Relaxed structures from a DFT study of a vacancy of Hf next to interstitial H in HfO2 (P21/c)

They can include metastable forms, forms that only their symmetry keeps from distorting, and reference structures, such as a clean host or a free molecule. Many lattices were held, and may come from another functional. Learned potentials proposed many of the starting structures, and made any amorphous part.

A supercell with the defect (1 H, 47 Hf and 96 O atoms, charge -1), relaxed in r2SCAN:
144
Lattice="-4.2489 10.3633 -5.2169 4.2489 10.3633 5.2169 11.0918 -5.1816 -5.2374" pbc="T T T"
O 6.013 6.64 -7.783
O 6.535 3.748 -7.656
O 6.697 9.106 -7.742
O 8.735 6.392 -7.372
O 8.5 0.921 -7.06
O 8.492 11.292 -7.05
O 3.33 6.041 -7.021
Hf 5.126 4.988 -6.784
Hf 5.087 10.15 -6.767
Hf 7.255 7.586 -6.376
Hf 7.269 2.383 -6.327
Hf 2.205 7.557 -6.321
O 9.001 -1.672 -6.018
O 3.882 3.504 -5.976
O 8.954 3.588 -6.027
O -1.18 8.616 -6.038
O 3.909 8.65 -6.011
O 8.987 8.721 -6.021
O 10.825 -3.798 -5.46
O 10.835 1.276 -5.36
O 10.861 6.421 -5.365
O 5.729 1.259 -5.337
O 0.635 6.435 -5.342
O 5.74 6.442 -5.272
O 0.59 11.622 -5.295
O 5.735 11.623 -5.345
O 10.855 11.589 -5.331
O 6.215 3.926 -5.072
O 1.124 9.104 -5.106
O 6.236 9.094 -5.134
O 8.14 6.74 -4.629
O 8.065 1.712 -4.437
O 2.941 6.883 -4.398
O 2.942 12.069 -4.425
O 8.077 12.066 -4.436
Hf -0.427 7.927 -4.173
Hf 9.761 7.97 -4.179
Hf 9.846 -2.452 -4.122
Hf 4.655 2.806 -4.129
Hf 9.756 2.828 -4.147
Hf 4.667 7.97 -4.13
Hf 4.657 13.173 -4.138
Hf 9.816 13.235 -4.128
Hf -0.461 13.179 -4.001
H -2.487 9.674 -3.78
Hf 6.898 0.208 -3.702
Hf 11.985 0.243 -3.718
Hf 1.775 5.385 -3.692
Hf 6.86 5.396 -3.703
Hf 11.996 5.392 -3.694
Hf 1.78 10.572 -3.702
Hf 6.894 10.59 -3.723
Hf 11.972 10.575 -3.72
Hf 6.875 15.773 -3.704
O -2.257 12.169 -3.483
O 8.6 -0.894 -3.415
O 8.556 4.274 -3.382
O 8.55 9.408 -3.399
O -1.596 9.466 -3.442
O 3.479 9.474 -3.414
O 3.459 14.66 -3.415
O 8.548 14.67 -3.407
O 3.429 4.236 -3.317
O 10.412 6.511 -2.751
O 5.303 1.328 -2.711
O 10.409 1.365 -2.743
O 0.217 6.502 -2.733
O 5.274 6.483 -2.688
O 10.411 11.642 -2.748
O 0.27 11.687 -2.697
O 5.317 11.683 -2.746
O 5.283 16.883 -2.737
O 5.793 -1.333 -2.499
O 0.649 3.839 -2.511
O 5.768 3.849 -2.466
O 10.895 3.868 -2.512
O 0.636 9.03 -2.5
O 5.798 9.007 -2.517
O 10.905 9.019 -2.513
O 0.667 14.206 -2.473
O 5.775 14.201 -2.506
O 7.654 6.123 -1.87
O 7.621 0.884 -1.813
O 2.482 6.004 -1.757
O 12.743 6.077 -1.831
O 2.539 11.23 -1.807
O 7.635 11.248 -1.832
O 2.499 16.403 -1.805
O 2.468 0.87 -1.739
Hf -0.874 10.149 -1.551
Hf 4.208 -0.207 -1.51
Hf 4.184 4.908 -1.455
Hf -0.925 4.975 -1.508
Hf 9.334 4.973 -1.533
Hf 4.246 10.147 -1.538
Hf 9.343 10.134 -1.538
Hf 4.218 15.335 -1.541
Hf -0.908 15.361 -1.501
Hf 1.215 2.395 -1.17
Hf 6.424 2.372 -1.077
Hf 11.56 2.397 -1.084
Hf 6.426 7.549 -1.089
Hf 1.329 7.558 -1.08
Hf 11.574 7.559 -1.097
Hf 1.342 12.722 -1.077
Hf 6.463 12.747 -1.095
Hf 1.297 17.959 -1.074
O 8.125 3.492 -0.795
O 13.198 3.55 -0.779
O 3.047 8.646 -0.818
O 8.131 8.668 -0.785
O 3.047 13.825 -0.813
O 2.968 3.343 -0.645
O 4.859 6.429 -0.1
O 9.985 6.454 -0.13
O 4.888 11.624 -0.139
O 0.204 19.379 0.021
O 0.279 3.941 0.109
O 5.34 3.921 0.138
O 10.445 3.935 0.105
O 0.24 9.105 0.104
O 5.359 9.11 0.099
O 10.466 9.113 0.104
O 0.246 14.254 0.124
O 5.358 14.295 0.113
O 2.054 6.948 0.803
O 7.189 6.888 0.788
O 12.315 6.895 0.788
O 2.082 12.067 0.793
O 7.194 12.068 0.802
O 2.087 17.253 0.797
Hf 3.786 8.007 1.093
Hf 8.903 8.001 1.079
Hf 3.783 13.175 1.06
Hf 6.003 5.414 1.537
Hf 6.008 10.572 1.513
O 2.672 4.436 1.786
O 2.613 9.487 1.834
O 7.725 9.5 1.819
O 2.606 14.667 1.808
O 4.447 11.699 2.436
O 4.444 6.552 2.51
O 4.946 9.055 2.69
Hf 3.397 10.153 3.756

A supercell with the defect (1 H, 95 Hf and 192 O atoms, charge -1), relaxed in r2SCAN:
288
Lattice="11.9564 0 -10.4611 -14.476 -5.1816 -5.2033 -8.4978 10.3633 -10.4339" pbc="T T T"
Hf -10.112 5.395 -24.552
O -6.58 6.516 -23.669
O -11.211 3.848 -23.373
O -9.375 6.061 -22.682
O -4.314 6.04 -22.62
Hf -12.764 4.973 -22.391
Hf -7.619 4.966 -22.349
Hf -5.559 7.575 -22.06
O -8.893 3.52 -21.661
O -7.035 6.56 -21.109
O -7.008 1.216 -20.986
O -1.932 6.438 -20.957
O -6.559 3.834 -20.87
O -11.648 3.933 -20.755
O -1.424 9.102 -20.755
O -9.794 1.726 -20.062
O -4.69 1.715 -20.079
O -9.804 6.909 -20.066
O 0.413 6.905 -20.07
Hf -2.948 2.745 -19.839
Hf -13.194 2.811 -19.773
Hf -8.037 2.871 -19.778
Hf 2.141 7.993 -19.795
Hf -2.978 7.991 -19.672
Hf -5.88 0.213 -19.369
H -5.007 4.496 -19.445
Hf -0.738 5.39 -19.364
Hf -16.101 5.394 -19.346
Hf -10.982 5.408 -19.341
O -14.386 4.313 -19.065
O -9.295 4.325 -19.075
O -4.112 4.292 -19.118
O -4.781 6.998 -19.135
O 0.954 9.496 -19.086
O -7.439 1.278 -18.394
O -2.314 1.323 -18.392
O -12.585 6.521 -18.368
O -2.248 6.505 -18.362
O 2.784 6.512 -18.389
O -6.945 -1.365 -18.162
O -17.188 3.847 -18.157
O -1.876 3.845 -18.171
O -7.598 6.635 -18.219
O -7.064 3.747 -18.096
O -12.081 3.845 -18.145
O -1.842 9.022 -18.147
O -4.879 6.378 -17.798
O -5.114 0.89 -17.474
O -0.013 0.859 -17.465
O 0.01 6.033 -17.452
O 5.102 6.055 -17.475
O -10.243 0.86 -17.446
O -15.365 6.049 -17.446
O -10.291 6.026 -17.434
Hf -8.512 -0.213 -17.19
Hf -3.422 -0.222 -17.192
Hf -18.752 4.957 -17.18
Hf -13.634 4.968 -17.169
Hf -8.48 4.986 -17.221
Hf -3.385 4.968 -17.225
Hf 1.728 4.965 -17.184
Hf -6.333 2.383 -16.765
Hf -6.355 7.581 -16.814
Hf -11.405 2.387 -16.73
Hf -1.186 2.368 -16.749
Hf -11.42 7.545 -16.732
Hf -1.163 7.547 -16.737
Hf 3.938 7.567 -16.733
O -4.597 -1.727 -16.471
O -14.818 3.462 -16.455
O 0.534 3.452 -16.483
O -4.641 3.574 -16.468
O 0.536 8.641 -16.473
O -4.61 8.709 -16.469
O -9.712 3.474 -16.443
O -2.771 -3.925 -15.778
O -12.996 1.263 -15.758
O -7.88 1.262 -15.77
O -2.769 1.264 -15.786
O 2.352 1.259 -15.782
O -2.748 6.425 -15.793
O 2.355 6.438 -15.77
O -13.004 6.44 -15.745
O -7.872 6.442 -15.709
O -2.278 -1.255 -15.559
O -17.612 3.933 -15.551
O -2.274 3.922 -15.568
O 2.85 3.924 -15.556
O -7.378 9.087 -15.567
O -2.273 9.1 -15.551
O -7.385 -1.252 -15.55
O -12.507 3.931 -15.532
O -7.386 3.929 -15.522
O -5.472 6.759 -15.051
O -0.458 -3.462 -14.876
O -5.552 1.726 -14.86
O -0.455 1.731 -14.859
O 4.669 1.697 -14.851
O -5.573 -3.456 -14.844
O -15.8 1.74 -14.834
O -10.684 1.732 -14.833
O -15.799 6.907 -14.829
O -10.694 6.913 -14.822
O -0.447 6.909 -14.845
Hf -8.958 -2.364 -14.569
Hf -3.842 -2.375 -14.575
Hf 1.247 -2.371 -14.615
Hf -19.185 2.822 -14.552
Hf -14.074 2.815 -14.557
Hf -8.962 2.828 -14.574
Hf -3.853 2.824 -14.585
Hf 1.275 2.813 -14.581
Hf 6.392 2.792 -14.575
Hf -8.962 7.979 -14.569
Hf -3.851 7.981 -14.623
Hf -11.859 0.223 -14.128
Hf -6.736 0.231 -14.138
Hf -1.64 0.222 -14.147
Hf 3.481 0.215 -14.141
Hf -16.973 5.389 -14.13
Hf -11.864 5.397 -14.112
Hf -6.742 5.401 -14.147
Hf -1.629 5.397 -14.145
Hf 3.509 5.415 -14.147
O -10.127 -0.85 -13.857
O -5.017 -0.863 -13.861
O 0.086 -0.855 -13.88
O 0.096 4.319 -13.872
O 5.21 4.299 -13.871
O -20.361 4.304 -13.811
O -15.238 4.341 -13.841
O -10.141 4.323 -13.834
O -5.033 4.291 -13.829
O -5.057 9.43 -13.848
O -3.198 -3.843 -13.163
O -8.306 1.347 -13.156
O 1.922 1.334 -13.177
O 6.997 1.298 -13.153
O -3.203 1.352 -13.169
O -3.198 6.519 -13.181
O 1.924 6.516 -13.166
O -13.426 1.342 -13.149
O -13.438 6.516 -13.125
O -8.312 6.519 -13.137
O 2.371 -1.343 -12.97
O -18.025 3.86 -12.96
O -12.934 -1.322 -12.932
O -7.815 -1.318 -12.935
O -2.704 -1.326 -12.944
O 2.405 3.846 -12.949
O -12.938 3.852 -12.92
O -7.819 3.862 -12.924
O -2.704 3.859 -12.946
O -7.824 9.029 -12.94
O -0.894 0.88 -12.254
O 9.338 0.865 -12.252
O -5.964 6.109 -12.289
O -5.999 -4.32 -12.23
O -16.235 0.848 -12.225
O 4.197 0.815 -12.208
O -11.111 0.868 -12.23
O -5.993 0.877 -12.239
O -11.125 6.045 -12.209
O -0.886 6.049 -12.247
Hf -14.52 -0.216 -11.961
Hf -9.386 -0.21 -11.96
Hf -4.271 -0.212 -11.964
Hf 0.809 -0.207 -11.959
Hf -4.275 4.973 -11.967
Hf 0.844 4.974 -11.973
Hf 5.905 -0.276 -11.917
Hf -14.528 4.974 -11.929
Hf -9.389 4.972 -11.948
Hf -7.167 -2.797 -11.524
Hf -2.034 -2.802 -11.517
Hf -17.435 2.406 -11.5
Hf -12.28 2.38 -11.523
Hf -7.171 2.383 -11.523
Hf -2.065 2.386 -11.529
Hf 3.054 2.383 -11.534
Hf 8.151 2.36 -11.538
Hf -12.302 7.552 -11.491
Hf -7.176 7.563 -11.518
Hf -2.061 7.56 -11.539
O -5.448 -1.719 -11.25
O -15.654 3.421 -11.253
O 4.788 3.443 -11.277
O -0.336 3.462 -11.261
O -10.567 -1.713 -11.237
O -0.347 -1.691 -11.249
O -10.558 3.452 -11.237
O -5.46 3.481 -11.234
O -10.573 8.635 -11.232
O -5.464 8.663 -11.227
O 4.702 -1.845 -11.107
O 6.582 1.242 -10.556
O -3.628 1.262 -10.554
O 1.476 1.264 -10.56
O -3.627 6.447 -10.556
O -8.739 -3.916 -10.542
O -3.627 -3.916 -10.548
O -13.845 1.245 -10.545
O -8.739 1.259 -10.544
O -8.742 6.443 -10.536
O -13.37 -1.26 -10.314
O -8.248 -1.253 -10.324
O -3.142 -1.25 -10.328
O 2.016 -1.247 -10.345
O -13.351 3.922 -10.314
O -8.253 3.93 -10.318
O -3.139 3.931 -10.329
O 1.976 3.933 -10.342
O -8.254 9.108 -10.319
O -11.539 -3.466 -9.621
O -6.432 -3.453 -9.627
O -11.547 1.727 -9.615
O -6.428 1.727 -9.625
O -1.315 1.728 -9.637
O 3.778 1.777 -9.633
O -6.421 6.894 -9.64
Hf -4.702 -2.377 -9.351
Hf 0.406 2.814 -9.363
Hf 0.488 -2.459 -9.339
Hf -14.941 -2.384 -9.341
Hf -9.818 -2.377 -9.35
Hf -9.815 2.801 -9.343
Hf -4.701 2.808 -9.347
Hf -12.708 0.201 -8.904
Hf -7.598 0.216 -8.911
Hf -2.464 0.199 -8.918
Hf 2.626 0.234 -8.932
Hf 7.734 0.223 -8.923
Hf -7.598 5.402 -8.903
Hf -2.496 5.412 -8.91
O 4.412 -0.741 -8.674
O -0.771 4.323 -8.654
O -16.105 -0.874 -8.623
O -10.985 -0.864 -8.632
O -5.882 -0.869 -8.631
O -0.75 -0.886 -8.645
O -10.982 4.307 -8.623
O -5.881 4.311 -8.628
O -9.18 -3.855 -7.945
O -9.172 1.328 -7.931
O -4.057 1.329 -7.937
O 1.045 1.358 -7.946
O 6.182 1.361 -7.946
O -4.073 6.527 -7.936
O -13.795 -1.343 -7.708
O -8.678 -1.342 -7.712
O -3.567 -1.339 -7.71
O 1.585 -1.264 -7.742
O -8.669 3.837 -7.708
O -3.569 3.845 -7.716
O -11.976 -4.317 -7.028
O -6.859 0.865 -7.014
O -1.747 0.86 -7.022
O 3.367 0.907 -7.033
Hf -0.03 -0.226 -6.768
Hf -10.244 -0.215 -6.735
Hf -5.134 -0.221 -6.737
Hf 5.074 -0.183 -6.747
Hf -5.137 4.962 -6.729
Hf -13.162 -2.819 -6.305
Hf -8.038 -2.811 -6.299
Hf -8.031 2.371 -6.293
Hf -2.929 2.367 -6.306
Hf 2.179 2.385 -6.314
O -11.432 -1.73 -6.04
O -6.327 -1.71 -6.001
O -1.21 -1.722 -6.018
O -1.198 3.439 -6.038
O -6.315 3.452 -6.009
O -9.608 -3.924 -5.345
O -4.499 1.248 -5.319
O 0.621 1.245 -5.334
O -4.016 -1.257 -5.087
O -9.121 -1.25 -5.102
O -3.997 3.899 -5.103
O -2.192 1.716 -4.404
Hf -5.577 -2.382 -4.114
Hf -3.369 0.209 -3.677
Hf 1.752 0.208 -3.711
O -1.644 -0.868 -3.409
O -6.795 -0.928 -3.334
O 0.181 1.326 -2.727
O -4.459 -1.343 -2.466
Hf -0.898 -0.222 -1.519
